Relaxed structures: P42/mnm MgF2(110) on Cmc21 BaMgF4(010)

4 cells of MgF2(110) on 3 of BaMgF4(010), with [001] along [001]; the film is strained by −4.8% and −5.0% in the plane and +1.8% along its normal. The learned potential PET-MAD placed the film on the substrate, for up to three pairs of terminations. DFT then relaxed up to 6 Å on each side of the interface, with the rest of the substrate held and the rest of the film rigid, and the same atoms of each slab alone.

The strained slab of P42/mnm MgF2(110) alone (96 F and 48 Mg atoms), relaxed in r2SCAN+rVV10:
144
Lattice="0 5.7646 0 -12.3255 0 0 0 0 33.6" pbc="T T F"
F -10.924 1.582 7.148
F -4.775 1.582 7.142
F -10.959 4.464 7.14
F -4.809 4.464 7.135
F -7.053 0.147 8.043
F -0.885 0.147 8.041
F -7.053 3.016 8.043
F -0.885 3.016 8.041
Mg -11.267 0.141 8.296
Mg -5.107 0.141 8.292
Mg -11.267 3.023 8.296
Mg -5.107 3.023 8.292
Mg -8.19 1.582 8.616
Mg -2.024 1.582 8.614
Mg -8.166 4.464 8.625
Mg -2 4.464 8.623
F -9.396 0.131 8.776
F -3.231 0.131 8.76
F -9.396 3.032 8.776
F -3.231 3.032 8.76
F -11.501 1.582 9.724
F -5.333 1.582 9.723
F -11.514 4.464 9.723
F -5.345 4.464 9.722
F -7.998 1.581 10.524
F -1.839 1.581 10.522
F -7.993 4.463 10.53
F -1.833 4.463 10.528
F -9.995 0.139 11.657
F -3.832 0.139 11.656
Mg -11.244 1.581 11.725
Mg -5.081 1.581 11.724
F -9.995 3.023 11.657
F -3.832 3.023 11.656
Mg -11.246 4.463 11.725
Mg -5.084 4.463 11.724
Mg -8.134 0.14 11.848
Mg -1.973 0.14 11.848
Mg -8.134 3.022 11.848
Mg -1.973 3.022 11.848
F -6.281 0.141 11.908
F -0.119 0.141 11.907
F -6.281 3.021 11.908
F -0.119 3.021 11.907
F -8.17 1.581 13.137
F -2.007 1.581 13.137
F -8.17 4.463 13.137
F -2.007 4.463 13.137
F -11.249 1.581 13.793
F -5.087 1.581 13.793
F -11.249 4.463 13.793
F -5.087 4.463 13.793
Mg -11.25 0.14 15.117
F -9.394 0.142 15.118
F -6.943 0.138 15.115
Mg -5.087 0.14 15.117
F -3.232 0.142 15.118
F -0.78 0.138 15.115
Mg -8.168 1.582 15.117
Mg -2.006 1.582 15.117
Mg -11.25 3.022 15.117
F -9.394 3.025 15.118
F -6.943 3.021 15.115
Mg -5.087 3.022 15.117
F -3.232 3.025 15.118
F -0.78 3.021 15.115
Mg -8.168 4.464 15.117
Mg -2.006 4.464 15.117
F -11.251 1.581 16.44
F -5.088 1.581 16.44
F -11.251 4.463 16.44
F -5.088 4.463 16.44
F -8.168 1.581 17.096
F -2.005 1.581 17.096
F -8.168 4.463 17.096
F -2.005 4.463 17.096
F -10.024 0.138 18.418
Mg -8.168 0.14 18.419
F -6.313 0.142 18.421
F -3.862 0.138 18.418
Mg -2.006 0.14 18.419
F -0.15 0.142 18.421
Mg -11.25 1.582 18.419
Mg -5.087 1.582 18.419
F -10.024 3.021 18.418
Mg -8.168 3.022 18.419
F -6.313 3.025 18.421
F -3.862 3.021 18.418
Mg -2.006 3.022 18.419
F -0.15 3.025 18.421
Mg -11.25 4.464 18.419
Mg -5.087 4.464 18.419
F -8.17 1.581 19.743
F -2.007 1.581 19.743
F -8.17 4.463 19.743
F -2.007 4.463 19.743
F -11.249 1.581 20.399
F -5.087 1.581 20.399
F -11.249 4.463 20.399
F -5.087 4.463 20.399
Mg -11.247 0.14 21.674
Mg -5.085 0.14 21.674
Mg -11.247 3.023 21.674
Mg -5.085 3.023 21.674
F -9.395 0.139 21.752
F -6.937 0.14 21.752
F -3.232 0.139 21.752
F -0.774 0.14 21.752
Mg -8.166 1.581 21.807
Mg -2.004 1.581 21.807
F -9.395 3.021 21.752
F -6.937 3.022 21.752
F -3.232 3.021 21.752
F -0.774 3.022 21.752
Mg -8.166 4.463 21.807
Mg -2.004 4.463 21.807
F -11.249 1.581 23.009
F -5.087 1.581 23.009
F -11.249 4.463 23.009
F -5.087 4.463 23.009
F -8.172 1.581 23.803
F -2.01 1.581 23.803
F -8.172 4.464 23.803
F -2.01 4.464 23.803
Mg -11.25 1.58 24.901
Mg -5.087 1.58 24.901
Mg -11.25 4.462 24.901
Mg -5.087 4.462 24.901
F -10.065 0.139 25.184
F -6.273 0.138 25.17
F -3.902 0.139 25.184
F -0.111 0.138 25.17
F -10.065 3.021 25.184
F -6.273 3.021 25.17
F -3.902 3.021 25.184
F -0.111 3.021 25.17
Mg -8.168 0.143 25.26
Mg -2.006 0.143 25.26
Mg -8.168 3.025 25.26
Mg -2.006 3.025 25.26
F -8.16 1.584 26.46
F -1.997 1.584 26.46
F -8.16 4.466 26.46
F -1.997 4.466 26.46
